Relaxed structures from a DFT study of N at the coincidence interface of Mo(110) with Ta-terminated WC-type TaN(0001)

They can include metastable forms and reference structures, such as a clean host or a free molecule. Learned potentials proposed many of the starting structures, and made any amorphous part.

A periodic cell (Mo90N43Ta56), relaxed in r2SCAN with the first 43 atoms held:
189
Lattice="0 7.7175 0 -13.6428 0 0 -0.8689 -1.413 24.5561" pbc="T T T"
Mo -1.758 2.197 0.004
N -2.921 0.584 20.647
N -0.978 2.755 20.648
N -3.889 3.339 20.65
N -1.952 5.534 20.647
N -7.773 -1.166 20.66
N -10.701 -0.664 20.681
N -13.643 -0.034 20.654
N -5.828 1.098 20.654
N -8.746 1.564 20.668
N -11.68 2.104 20.679
N -6.8 3.826 20.656
N -9.723 4.302 20.677
N -12.662 4.89 20.669
N -4.857 6.083 20.653
Ta -3.247 -0.994 22.13
Ta -6.16 -0.54 22.134
Ta -9.056 -0.163 22.14
Ta -11.999 0.39 22.127
Ta -1.297 1.133 22.113
Ta -4.219 1.757 22.135
Ta -7.124 2.152 22.134
Ta -10.029 2.562 22.143
Ta -12.984 3.204 22.12
Ta -2.275 3.939 22.121
Ta -5.192 4.478 22.135
Ta -8.088 4.849 22.136
Ta -11.01 5.319 22.138
Ta -13.963 6.031 22.116
Mo -5.319 0.777 24.472
Mo -13.533 0.854 24.507
Mo -8.064 0.914 24.455
Mo -10.793 0.975 24.521
Mo -3.522 3.332 24.538
Mo -14.448 3.413 24.513
Mo -6.231 3.389 24.458
Mo -11.696 3.512 24.545
Mo -8.98 3.528 24.464
Mo -4.416 5.9 24.501
Mo -12.614 6.034 24.532
Mo -7.147 6.01 24.453
Mo -1.721 5.962 24.546
Mo -9.89 6.125 24.488
Mo -8.112 1.017 2.144
Mo -5.394 0.987 2.135
Mo -6.3 3.572 2.131
Mo -7.206 6.155 2.133
Mo -13.573 0.99 2.215
Mo -10.848 1.021 2.181
Mo -2.668 0.97 2.179
Mo -3.58 3.546 2.166
Mo -11.76 3.587 2.198
Mo -9.019 3.593 2.154
Mo -0.839 3.551 2.202
Mo -12.669 6.148 2.215
Mo -4.489 6.124 2.151
Mo -1.751 6.118 2.188
Mo -9.931 6.168 2.168
Mo -12.674 2.291 4.408
Mo -9.942 2.3 4.396
Mo -7.225 2.296 4.377
Mo -4.501 2.282 4.382
Mo -1.77 2.284 4.405
Mo -13.589 4.863 4.409
Mo -10.851 4.868 4.401
Mo -8.13 4.873 4.383
Mo -5.411 4.859 4.376
Mo -2.683 4.852 4.397
Mo -11.759 7.438 4.405
Mo -9.036 7.446 4.386
Mo -6.318 7.436 4.376
Mo -3.591 7.423 4.387
Mo -0.861 7.434 4.41
Mo -13.59 1.008 6.63
Mo -10.866 1.02 6.636
Mo -8.143 1.014 6.632
Mo -5.422 1.006 6.62
Mo -2.693 1.006 6.622
Mo -11.773 3.589 6.634
Mo -9.055 3.594 6.631
Mo -6.33 3.58 6.626
Mo -3.599 3.577 6.614
Mo -0.868 3.581 6.63
Mo -4.51 6.146 6.619
Mo -12.681 6.157 6.634
Mo -9.957 6.164 6.638
Mo -7.238 6.153 6.625
Mo -1.781 6.151 6.629
Mo -6.337 -0.292 8.85
Mo -3.609 -0.298 8.83
Mo -0.882 -0.272 8.83
Mo -12.697 2.317 8.85
Mo -7.266 2.313 8.846
Mo -4.511 2.284 8.838
Mo -1.775 2.281 8.826
Mo -5.433 4.845 8.84
Mo -13.607 4.877 8.836
Mo -2.695 4.852 8.849
Mo -11.776 -0.251 8.86
Mo -9.058 -0.252 8.875
Mo -9.961 2.325 8.872
Mo -10.866 4.896 8.87
Mo -8.152 4.883 8.879
Mo -5.552 1.033 10.987
Mo -3.609 3.498 11.032
Mo -12.668 6.224 11.048
Mo -2.755 0.893 11.103
Mo -13.597 1.022 11.057
Mo -8.159 1.049 11.114
Mo -10.871 1.139 11.091
Mo -0.882 3.535 11.095
Mo -6.312 3.561 11.097
Mo -11.773 3.697 11.065
Mo -9.049 3.659 11.119
Mo -7.233 6.137 11.107
Mo -4.506 6.093 11.079
Mo -1.753 6.077 11.08
Mo -9.961 6.263 11.114
N -4.365 0.066 12.331
Ta -6.186 -0.502 13.427
Ta -7.134 2.213 13.45
Ta -9.055 -0.12 13.452
Ta -11.962 0.345 13.456
Ta -1.248 1.061 13.477
Ta -4.22 1.842 13.456
Ta -10.018 2.585 13.451
Ta -12.946 3.126 13.473
Ta -2.239 3.863 13.492
Ta -5.186 4.518 13.454
Ta -8.096 4.896 13.454
Ta -10.989 5.306 13.45
Ta -13.912 5.942 13.484
Ta -3.109 6.606 13.507
N -10.681 -0.67 14.92
N -13.611 -0.078 14.93
N -2.901 0.553 14.942
N -5.818 1.114 14.924
N -8.733 1.58 14.929
N -11.657 2.082 14.917
N -0.95 2.712 14.948
N -6.791 3.847 14.935
N -9.707 4.309 14.928
N -12.629 4.846 14.924
N -4.84 6.084 14.946
N -7.75 6.572 14.927
N -3.873 3.333 14.96
N -1.911 5.491 14.976
Ta -6.147 -0.569 16.344
Ta -9.068 -0.068 16.35
Ta -4.2 1.646 16.349
Ta -7.122 2.173 16.348
Ta -11.99 0.467 16.351
Ta -1.275 1.063 16.356
Ta -10.043 2.675 16.351
Ta -12.965 3.233 16.357
Ta -2.247 3.835 16.369
Ta -5.176 4.404 16.354
Ta -8.096 4.911 16.351
Ta -11.015 5.426 16.352
Ta -13.935 6.006 16.363
Ta -3.224 6.603 16.364
N -10.694 -0.629 17.798
N -13.62 -0.049 17.797
N -2.906 0.542 17.794
N -5.825 1.081 17.791
N -8.746 1.59 17.797
N -11.669 2.13 17.798
N -0.952 2.721 17.799
N -3.88 3.3 17.797
N -6.799 3.824 17.796
N -9.721 4.336 17.799
N -12.643 4.897 17.8
N -1.926 5.491 17.802
N -4.854 6.055 17.795
N -7.771 6.566 17.795
Ta -3.237 -1.104 19.239
Ta -6.157 -0.573 19.237
Ta -9.078 -0.072 19.243
Ta -12.001 0.478 19.243
Ta -1.286 1.08 19.236
Ta -4.211 1.652 19.237
Ta -7.13 2.165 19.239
Ta -10.052 2.675 19.246
Ta -12.976 3.25 19.242
Ta -2.262 3.849 19.24
Ta -5.184 4.401 19.239
Ta -8.104 4.904 19.241
Ta -11.027 5.431 19.246
Ta -13.952 6.024 19.241

A periodic cell (Mo90N43Ta56), relaxed in r2SCAN with the first 43 atoms held:
189
Lattice="0 7.7175 0 -13.6428 0 0 -0.8689 -1.413 24.5561" pbc="T T T"
Mo -1.758 2.197 0.004
N -2.921 0.584 20.647
N -0.978 2.755 20.648
N -3.889 3.339 20.65
N -1.952 5.534 20.647
N -7.773 -1.166 20.66
N -10.701 -0.664 20.681
N -13.643 -0.034 20.654
N -5.828 1.098 20.654
N -8.746 1.564 20.668
N -11.68 2.104 20.679
N -6.8 3.826 20.656
N -9.723 4.302 20.677
N -12.662 4.89 20.669
N -4.857 6.083 20.653
Ta -3.247 -0.994 22.13
Ta -6.16 -0.54 22.134
Ta -9.056 -0.163 22.14
Ta -11.999 0.39 22.127
Ta -1.297 1.133 22.113
Ta -4.219 1.757 22.135
Ta -7.124 2.152 22.134
Ta -10.029 2.562 22.143
Ta -12.984 3.204 22.12
Ta -2.275 3.939 22.121
Ta -5.192 4.478 22.135
Ta -8.088 4.849 22.136
Ta -11.01 5.319 22.138
Ta -13.963 6.031 22.116
Mo -5.319 0.777 24.472
Mo -13.533 0.854 24.507
Mo -8.064 0.914 24.455
Mo -10.793 0.975 24.521
Mo -3.522 3.332 24.538
Mo -14.448 3.413 24.513
Mo -6.231 3.389 24.458
Mo -11.696 3.512 24.545
Mo -8.98 3.528 24.464
Mo -4.416 5.9 24.501
Mo -12.614 6.034 24.532
Mo -7.147 6.01 24.453
Mo -1.721 5.962 24.546
Mo -9.89 6.125 24.488
Mo -5.384 0.949 2.138
Mo -8.1 0.98 2.143
Mo -6.289 3.534 2.131
Mo -7.194 6.117 2.135
Mo -13.563 0.947 2.216
Mo -2.659 0.93 2.178
Mo -10.834 0.978 2.18
Mo -11.749 3.543 2.198
Mo -3.572 3.507 2.167
Mo -0.828 3.508 2.202
Mo -9.007 3.554 2.156
Mo -12.658 6.104 2.214
Mo -9.919 6.126 2.168
Mo -4.48 6.086 2.151
Mo -1.743 6.076 2.189
Mo -12.647 2.209 4.406
Mo -9.916 2.221 4.397
Mo -7.199 2.221 4.381
Mo -4.482 2.206 4.383
Mo -1.751 2.206 4.405
Mo -13.565 4.781 4.407
Mo -10.824 4.789 4.4
Mo -8.105 4.796 4.385
Mo -5.389 4.785 4.383
Mo -2.662 4.774 4.396
Mo -3.571 7.347 4.39
Mo -11.735 7.357 4.406
Mo -9.01 7.369 4.392
Mo -6.297 7.363 4.377
Mo -0.838 7.352 4.407
Mo -13.56 0.89 6.624
Mo -10.823 0.899 6.637
Mo -8.105 0.9 6.637
Mo -5.388 0.887 6.635
Mo -2.663 0.883 6.623
Mo -11.733 3.467 6.629
Mo -9.009 3.475 6.636
Mo -6.296 3.465 6.636
Mo -3.574 3.452 6.626
Mo -0.83 3.456 6.617
Mo -12.645 6.033 6.628
Mo -9.916 6.047 6.637
Mo -7.197 6.041 6.639
Mo -4.486 6.029 6.622
Mo -1.749 6.025 6.616
Mo -3.559 -0.466 8.845
Mo -0.827 -0.452 8.816
Mo -11.74 -0.401 8.843
Mo -12.65 2.143 8.835
Mo -1.731 2.113 8.844
Mo -13.559 4.704 8.822
Mo -2.662 4.668 8.817
Mo -8.996 -0.399 8.874
Mo -6.29 -0.421 8.88
Mo -4.486 2.129 8.853
Mo -9.906 2.173 8.866
Mo -7.192 2.163 8.885
Mo -10.817 4.738 8.856
Mo -8.097 4.744 8.887
Mo -5.386 4.707 8.872
Mo -2.734 0.785 11.004
Mo -10.81 0.932 11.044
Mo -11.718 3.427 11.049
Mo -1.734 5.866 11.025
Mo -13.595 0.682 11.139
Mo -5.36 0.789 11.106
Mo -8.083 0.918 11.123
Mo -3.537 3.319 11.065
Mo -0.822 3.331 11.068
Mo -6.26 3.4 11.119
Mo -8.997 3.52 11.114
Mo -12.573 5.925 11.06
Mo -4.458 5.884 11.082
Mo -7.173 6.018 11.126
Mo -9.897 6.102 11.092
N -1.539 -0.31 12.341
Ta -3.332 6.794 13.426
Ta -6.186 -0.519 13.454
Ta -9.072 -0.139 13.45
Ta -11.996 0.456 13.468
Ta -1.36 1.369 13.509
Ta -4.261 1.811 13.453
Ta -7.144 2.172 13.458
Ta -10.041 2.596 13.452
Ta -12.992 3.294 13.484
Ta -2.317 4.055 13.461
Ta -5.227 4.497 13.455
Ta -8.109 4.865 13.455
Ta -11.02 5.362 13.468
Ta -13.905 6.084 13.466
N -10.712 -0.625 14.914
N -13.661 0.026 14.934
N -2.937 0.644 14.935
N -5.847 1.127 14.937
N -8.761 1.589 14.925
N -11.691 2.154 14.924
N -3.906 3.39 14.943
N -6.817 3.848 14.939
N -9.732 4.328 14.921
N -12.669 4.954 14.948
N -4.867 6.117 14.933
N -7.788 6.574 14.932
N -0.978 2.836 14.985
N -1.957 5.595 14.952
Ta -12.018 0.522 16.35
Ta -3.253 6.658 16.344
Ta -6.172 -0.548 16.352
Ta -9.093 -0.046 16.351
Ta -1.301 1.131 16.359
Ta -4.228 1.69 16.352
Ta -7.147 2.188 16.353
Ta -10.068 2.705 16.352
Ta -12.987 3.3 16.364
Ta -2.28 3.903 16.359
Ta -5.201 4.432 16.353
Ta -8.119 4.928 16.353
Ta -11.039 5.468 16.356
Ta -13.968 6.076 16.353
N -10.713 -0.6 17.799
N -13.64 -0.008 17.795
N -2.923 0.575 17.792
N -5.841 1.099 17.795
N -8.764 1.607 17.798
N -11.688 2.164 17.801
N -0.972 2.767 17.801
N -3.897 3.33 17.796
N -6.815 3.84 17.797
N -9.738 4.358 17.8
N -12.663 4.937 17.802
N -1.948 5.536 17.794
N -4.867 6.077 17.794
N -7.789 6.581 17.797
Ta -3.246 -1.087 19.234
Ta -6.165 -0.564 19.239
Ta -9.087 -0.062 19.244
Ta -12.012 0.496 19.241
Ta -1.296 1.101 19.235
Ta -4.219 1.666 19.237
Ta -7.138 2.174 19.24
Ta -10.062 2.688 19.246
Ta -12.987 3.269 19.243
Ta -2.272 3.87 19.236
Ta -5.192 4.413 19.239
Ta -8.112 4.913 19.242
Ta -11.037 5.446 19.246
Ta -13.963 6.045 19.237

A periodic cell (Mo90N43Ta56), relaxed in r2SCAN with the first 43 atoms held:
189
Lattice="0 7.7175 0 -13.6428 0 0 -0.8689 -1.413 24.5561" pbc="T T T"
Mo -1.758 2.197 0.004
N -2.921 0.584 20.647
N -0.978 2.755 20.648
N -3.889 3.339 20.65
N -1.952 5.534 20.647
N -7.773 -1.166 20.66
N -10.701 -0.664 20.681
N -13.643 -0.034 20.654
N -5.828 1.098 20.654
N -8.746 1.564 20.668
N -11.68 2.104 20.679
N -6.8 3.826 20.656
N -9.723 4.302 20.677
N -12.662 4.89 20.669
N -4.857 6.083 20.653
Ta -3.247 -0.994 22.13
Ta -6.16 -0.54 22.134
Ta -9.056 -0.163 22.14
Ta -11.999 0.39 22.127
Ta -1.297 1.133 22.113
Ta -4.219 1.757 22.135
Ta -7.124 2.152 22.134
Ta -10.029 2.562 22.143
Ta -12.984 3.204 22.12
Ta -2.275 3.939 22.121
Ta -5.192 4.478 22.135
Ta -8.088 4.849 22.136
Ta -11.01 5.319 22.138
Ta -13.963 6.031 22.116
Mo -5.319 0.777 24.472
Mo -13.533 0.854 24.507
Mo -8.064 0.914 24.455
Mo -10.793 0.975 24.521
Mo -3.522 3.332 24.538
Mo -14.448 3.413 24.513
Mo -6.231 3.389 24.458
Mo -11.696 3.512 24.545
Mo -8.98 3.528 24.464
Mo -4.416 5.9 24.501
Mo -12.614 6.034 24.532
Mo -7.147 6.01 24.453
Mo -1.721 5.962 24.546
Mo -9.89 6.125 24.488
Mo -8.116 1.029 2.142
Mo -5.398 0.999 2.136
Mo -6.304 3.582 2.129
Mo -4.492 6.136 2.148
Mo -7.209 6.167 2.134
Mo -13.579 1.004 2.215
Mo -10.85 1.034 2.18
Mo -2.67 0.983 2.178
Mo -11.765 3.6 2.199
Mo -9.022 3.605 2.156
Mo -3.584 3.557 2.166
Mo -0.841 3.564 2.201
Mo -1.756 6.129 2.188
Mo -12.672 6.162 2.213
Mo -9.935 6.179 2.165
Mo -9.044 -0.247 4.388
Mo -12.681 2.315 4.405
Mo -9.951 2.322 4.392
Mo -7.231 2.317 4.377
Mo -4.508 2.305 4.38
Mo -1.781 2.309 4.406
Mo -13.598 4.886 4.409
Mo -10.857 4.892 4.4
Mo -8.138 4.895 4.38
Mo -5.416 4.882 4.377
Mo -2.688 4.876 4.396
Mo -3.6 7.447 4.388
Mo -11.769 7.461 4.402
Mo -6.325 7.46 4.374
Mo -0.868 7.458 4.41
Mo -13.604 1.045 6.632
Mo -8.156 1.046 6.625
Mo -5.429 1.038 6.621
Mo -2.705 1.042 6.626
Mo -10.878 1.056 6.636
Mo -11.787 3.626 6.633
Mo -9.063 3.624 6.632
Mo -6.341 3.617 6.62
Mo -3.614 3.614 6.618
Mo -0.873 3.614 6.628
Mo -12.694 6.194 6.63
Mo -9.976 6.205 6.63
Mo -7.248 6.192 6.625
Mo -4.52 6.186 6.614
Mo -1.795 6.189 6.628
Mo -6.356 -0.245 8.847
Mo -0.891 -0.229 8.827
Mo -4.536 2.324 8.83
Mo -1.807 2.34 8.831
Mo -13.626 4.929 8.839
Mo -8.192 4.942 8.843
Mo -5.436 4.909 8.836
Mo -2.699 4.898 8.829
Mo -11.793 -0.205 8.863
Mo -9.074 -0.21 8.876
Mo -3.621 -0.245 8.854
Mo -7.262 2.334 8.853
Mo -12.707 2.365 8.853
Mo -9.98 2.369 8.869
Mo -10.886 4.944 8.864
Mo -6.489 3.688 10.982
Mo -4.532 6.125 11.035
Mo -12.695 6.3 11.048
Mo -5.424 1.016 11.1
Mo -2.693 0.988 11.066
Mo -13.602 1.098 11.054
Mo -8.161 1.076 11.109
Mo -10.889 1.186 11.101
Mo -3.685 3.53 11.094
Mo -0.89 3.626 11.074
Mo -9.093 3.704 11.113
Mo -11.795 3.761 11.07
Mo -7.24 6.216 11.103
Mo -1.813 6.156 11.092
Mo -9.979 6.311 11.114
N -5.309 2.753 12.326
Ta -7.138 2.201 13.427
Ta -10.014 2.589 13.449
Ta -5.17 4.554 13.446
Ta -8.09 4.914 13.448
Ta -10.982 5.306 13.449
Ta -6.145 -0.489 13.454
Ta -9.053 -0.116 13.452
Ta -11.956 0.327 13.452
Ta -1.232 1.007 13.491
Ta -4.057 1.625 13.521
Ta -12.934 3.106 13.464
Ta -2.212 3.83 13.482
Ta -13.916 5.899 13.477
Ta -3.205 6.617 13.49
N -10.672 -0.677 14.921
N -13.599 -0.112 14.93
N -5.801 1.094 14.944
N -8.712 1.578 14.923
N -11.647 2.069 14.916
N -0.936 2.684 14.942
N -3.86 3.296 14.945
N -6.78 3.836 14.923
N -9.697 4.307 14.924
N -12.625 4.832 14.918
N -7.754 6.568 14.933
N -2.872 0.519 14.984
N -1.917 5.47 14.954
N -4.835 6.064 14.952
Ta -7.113 2.163 16.344
Ta -10.034 2.668 16.349
Ta -5.167 4.384 16.348
Ta -8.088 4.904 16.347
Ta -11.009 5.417 16.35
Ta -6.142 -0.58 16.354
Ta -9.062 -0.074 16.35
Ta -11.982 0.455 16.351
Ta -1.259 1.044 16.366
Ta -4.19 1.628 16.369
Ta -12.957 3.219 16.353
Ta -2.242 3.816 16.361
Ta -13.932 5.989 16.358
Ta -3.215 6.582 16.37
N -10.69 -0.635 17.797
N -13.612 -0.062 17.799
N -2.896 0.526 17.804
N -5.823 1.075 17.796
N -8.74 1.586 17.796
N -11.663 2.123 17.797
N -0.946 2.711 17.799
N -3.875 3.29 17.796
N -6.793 3.817 17.791
N -9.715 4.33 17.797
N -12.638 4.887 17.797
N -1.922 5.479 17.8
N -4.849 6.042 17.798
N -7.768 6.559 17.796
Ta -6.155 -0.578 19.239
Ta -9.075 -0.075 19.243
Ta -11.998 0.474 19.242
Ta -1.282 1.075 19.239
Ta -4.208 1.647 19.241
Ta -7.127 2.162 19.238
Ta -10.049 2.672 19.244
Ta -12.973 3.245 19.241
Ta -2.259 3.844 19.238
Ta -5.182 4.396 19.238
Ta -8.101 4.9 19.24
Ta -11.024 5.428 19.245
Ta -13.949 6.018 19.24
Ta -3.234 6.607 19.242

A slab (Mo90N43Ta56), relaxed in r2SCAN with the first 43 atoms held:
189
Lattice="0 7.7175 0 -13.6428 0 0 0 0 35.09" pbc="T T F"
N -2.921 0.584 13.675
N -5.828 1.098 13.682
N -8.746 1.564 13.696
N -11.68 2.104 13.707
N -0.978 2.755 13.675
N -3.889 3.339 13.678
N -6.8 3.826 13.684
N -9.723 4.302 13.704
N -12.662 4.89 13.697
N -1.952 5.534 13.675
N -4.857 6.083 13.681
N -7.773 6.551 13.688
N -10.701 7.053 13.709
N 0 7.683 13.682
Ta -1.297 1.133 15.141
Ta -12.984 3.204 15.148
Ta -2.275 3.939 15.149
Ta -0.32 6.031 15.143
Ta -11.999 0.39 15.154
Ta -4.219 1.757 15.163
Ta -7.124 2.152 15.162
Ta -10.029 2.562 15.171
Ta -5.192 4.478 15.163
Ta -8.088 4.849 15.164
Ta -11.01 5.319 15.166
Ta -3.247 6.723 15.158
Ta -6.16 7.177 15.162
Ta -9.056 7.554 15.168
Mo -5.319 0.777 17.499
Mo -13.533 0.854 17.535
Mo -8.064 0.914 17.482
Mo -10.793 0.975 17.549
Mo -6.231 3.389 17.485
Mo -0.805 3.413 17.541
Mo -8.98 3.528 17.492
Mo -4.416 5.9 17.528
Mo -7.147 6.01 17.481
Mo -9.89 6.125 17.516
Mo -2.626 0.784 17.587
Mo -3.522 3.332 17.566
Mo -11.696 3.512 17.573
Mo -12.614 6.034 17.56
Mo -1.721 5.962 17.573
N -8.752 1.62 5.345
Ta -7.16 2.159 6.447
Ta -12.024 0.51 6.523
Ta -1.281 1.076 6.502
Ta -4.193 1.623 6.498
Ta -10.045 2.702 6.456
Ta -12.994 3.275 6.506
Ta -2.262 3.836 6.5
Ta -5.174 4.393 6.504
Ta -8.095 4.925 6.529
Ta -11.047 5.48 6.51
Ta -0.308 6.034 6.506
Ta -3.226 6.594 6.501
Ta -6.139 7.121 6.52
Ta -9.078 7.686 6.464
N -2.908 0.529 7.97
N -5.827 1.07 7.969
N -8.759 1.607 7.986
N -11.689 2.166 7.977
N -0.961 2.73 7.971
N -3.88 3.284 7.968
N -6.804 3.825 7.973
N -9.739 4.367 7.976
N -12.659 4.927 7.975
N -1.936 5.488 7.971
N -4.86 6.039 7.968
N -7.783 6.562 7.973
N -10.711 7.118 7.98
N -13.625 7.688 7.972
Ta -12.004 0.507 9.385
Ta -1.288 1.073 9.379
Ta -4.213 1.627 9.376
Ta -7.132 2.165 9.376
Ta -10.062 2.707 9.381
Ta -12.982 3.268 9.382
Ta -2.263 3.832 9.377
Ta -5.187 4.379 9.378
Ta -8.112 4.912 9.385
Ta -11.033 5.463 9.385
Ta -0.314 6.029 9.381
Ta -3.237 6.59 9.378
Ta -6.163 7.132 9.381
Ta -9.085 7.665 9.382
N -2.913 0.535 10.819
N -5.834 1.075 10.822
N -8.758 1.601 10.828
N -11.681 2.155 10.832
N -0.965 2.729 10.822
N -3.887 3.291 10.82
N -6.807 3.819 10.825
N -9.734 4.351 10.834
N -12.659 4.917 10.829
N -1.939 5.493 10.82
N -4.861 6.043 10.821
N -7.784 6.569 10.829
N -10.705 7.11 10.834
N -13.632 7.682 10.825
Ta -12.008 0.488 12.273
Ta -1.292 1.084 12.262
Ta -4.215 1.649 12.265
Ta -7.134 2.165 12.267
Ta -10.058 2.683 12.275
Ta -12.984 3.258 12.27
Ta -2.267 3.85 12.263
Ta -5.188 4.398 12.266
Ta -8.109 4.906 12.272
Ta -11.034 5.44 12.276
Ta -0.317 6.031 12.266
Ta -3.241 6.612 12.264
Ta -6.161 7.142 12.268
Ta -9.083 7.65 12.273
Mo -4.437 2.125 19.747
Mo -9.88 2.172 19.735
Mo -7.158 2.152 19.709
Mo -10.793 4.746 19.747
Mo -8.065 4.735 19.712
Mo -5.345 4.704 19.73
Mo -8.972 7.314 19.721
Mo -6.252 7.285 19.715
Mo -1.697 2.128 19.784
Mo -12.622 2.164 19.781
Mo -13.53 4.724 19.797
Mo -2.609 4.695 19.77
Mo -11.709 7.316 19.762
Mo -3.525 7.266 19.759
Mo -0.791 7.284 19.798
Mo -13.524 0.86 21.992
Mo -10.793 0.869 21.975
Mo -8.072 0.865 21.955
Mo -5.35 0.852 21.962
Mo -2.623 0.855 21.989
Mo -11.7 3.437 21.983
Mo -8.978 3.441 21.96
Mo -6.258 3.429 21.956
Mo -3.532 3.423 21.981
Mo -0.797 3.432 21.993
Mo -12.61 6.006 21.989
Mo -9.886 6.016 21.967
Mo -7.165 6.006 21.954
Mo -4.441 5.994 21.971
Mo -1.712 6.004 21.993
Mo -12.617 2.145 24.214
Mo -9.887 2.145 24.204
Mo -7.163 2.147 24.198
Mo -4.439 2.147 24.204
Mo -1.707 2.145 24.215
Mo -13.528 4.717 24.215
Mo -10.797 4.718 24.209
Mo -8.07 4.719 24.198
Mo -5.348 4.72 24.201
Mo -2.618 4.718 24.213
Mo -11.707 7.29 24.213
Mo -8.978 7.291 24.2
Mo -6.256 7.292 24.199
Mo -3.529 7.291 24.209
Mo -0.796 7.29 24.215
Mo -10.797 0.857 26.448
Mo -8.072 0.858 26.441
Mo -5.349 0.857 26.443
Mo -2.621 0.858 26.45
Mo -8.98 3.43 26.443
Mo -6.257 3.429 26.441
Mo -3.531 3.43 26.448
Mo -9.888 6.002 26.445
Mo -7.164 6.002 26.44
Mo -4.44 6.002 26.445
Mo -13.529 0.857 26.453
Mo -11.707 3.43 26.45
Mo -0.798 3.43 26.453
Mo -12.618 6.002 26.452
Mo -1.71 6.002 26.451
Mo -12.62 2.14 28.575
Mo -9.889 2.139 28.573
Mo -7.164 2.143 28.571
Mo -4.438 2.148 28.574
Mo -1.709 2.147 28.575
Mo -13.531 4.715 28.575
Mo -10.799 4.711 28.574
Mo -8.072 4.713 28.571
Mo -5.347 4.72 28.572
Mo -2.618 4.72 28.575
Mo -11.709 7.284 28.574
Mo -8.981 7.284 28.572
Mo -6.256 7.29 28.571
Mo -3.528 7.293 28.574
Mo -0.798 7.29 28.575
